Relaxed surfaces of Pb12O17 (P2/m)

Miller indices refer to the conventional cell with roughly a = 12.3 Å, b = 6.7 Å, c = 12.4 Å, beta = 85.3°. A slab's termination, or an adsorbate's site, needn't be the most stable one. Unless it was free, the lattice is the bulk crystal's, which may come from another functional.

A (100) slab with H2O added as an adsorbate (H2O35Pb24), relaxed in r2SCAN with the first 39 atoms held:
61
Lattice="6.7073 0 0 0 12.3947 0 0 0 26.5173" pbc="T T F"
Pb 0 8.438 6.393
Pb 3.354 11.228 6.987
O 1.669 9.714 7.144
O 5.039 9.714 7.144
O 0 2.356 7.324
O 3.354 3.278 7.29
Pb 3.354 5.94 7.558
Pb 0 12.296 7.785
Pb 1.673 2.928 8.551
Pb 5.034 2.928 8.551
O 0 7.847 8.563
O 1.709 5.097 8.758
O 4.998 5.097 8.758
O 1.793 0.75 8.888
O 4.914 0.75 8.888
O 3.354 7.807 9.109
O 3.354 10.743 9.219
Pb 1.683 9.19 9.263
Pb 5.025 9.19 9.263
O 0 10.6 9.541
O 0 3.305 9.976
Pb 0 5.7 10.05
O 3.354 2.662 10.16
Pb 3.354 0.364 10.368
O 1.63 8.99 11.334
O 5.077 8.99 11.334
Pb 3.354 4.375 11.659
Pb 0 1.849 11.928
O 1.99 0 12.009
O 4.717 0 12.009
Pb 0 10.546 12.089
Pb 3.354 8.02 12.358
O 1.63 3.405 12.683
O 5.077 3.405 12.683
Pb 3.354 12.03 13.649
O 3.354 9.733 13.857
Pb 0 6.694 13.967
O 0 9.09 14.041
O 0 1.794 14.476
O 3.364 1.645 14.788
Pb 1.694 3.209 14.756
Pb 5.036 3.223 14.76
O 3.365 4.602 14.894
O 1.832 7.32 15.057
O 1.776 11.637 15.108
O 4.926 11.637 15.132
Pb 1.678 9.468 15.444
O 0.024 4.555 15.464
O 5.147 7.276 15.476
Pb 5.042 9.473 15.483
Pb 0.01 0.139 16.211
Pb 3.285 6.45 16.466
O 3.344 9.102 16.716
O 0.023 9.96 16.73
O 1.695 2.681 16.858
O 5.038 2.694 16.862
H 6.186 7.04 16.882
Pb 3.372 1.186 17.035
Pb 0.021 3.977 17.669
O 6.687 6.885 17.717
H 0.118 7.779 18.055
